Tetragonal Sc2Te2Se from first principles

This crystal was built from Sc2S2Se (I-4m2; itself a randomly generated crystal) by replacing S by Te.

Method
LDA: plane-wave DFT (our DFT code), gave the structure
SevenNet-0: machine-learned potential, relaxed for itself

Computing times, on virtual CPUs of a shared Intel Xeon (Granite Rapids) server
Method | k-points | One run
LDA (our DFT code) | 10×10×10 | 3 min on 1 CPU
r2SCAN (VASP) | 10×10×10 | not given
HSEsol (our DFT code) | 6×6×6 | 5.6 min on 2 CPUs
SevenNet-0 | n/a | under 1 s on 1 CPU
One run is the wall time to compute the 5-atom cell from scratch, at fixed geometry with those k-points, plus any analysis of its bands, orbitals and charges, which differs between methods.

A machine-learned potential finds that this structure, once disturbed, distorts and gains at least 173 meV per atom. The density of states is a broadened average over interpolated bands, and can be 20% or more from the value at the Fermi level itself.

Structure
{"space_group": "I-4m2 (No. 119)", "abc_angstrom": [3.815, 3.815, 19.103], "angles": [90, 90, 90], "sites": [["Te", "4f", 0, 0.5, 0.1005], ["Sc", "2b", 0, 0, 0.5], ["Sc", "2c", 0, 0.5, 0.25], ["Se", "2d", 0.5, 0, 0.25]]}

Properties
Property | LDA | SevenNet-0
Formation energy (eV/atom) | −1.094 | −1.160
Volume per atom (Å³) | 27.81 | 30.39
Bulk modulus (GPa) | n/a | 48
Density of states at E_F (states/eV per atom) | 0.25 | n/a
Highest phonon at Γ (cm⁻¹) | 299 | 287

It has no band gap in LDA, and the states at the Fermi level are mainly Te p and Sc d.

Stability
At 0 K, LDA finds it unstable, with imaginary vibration at the zone centre (down to 44i cm⁻¹).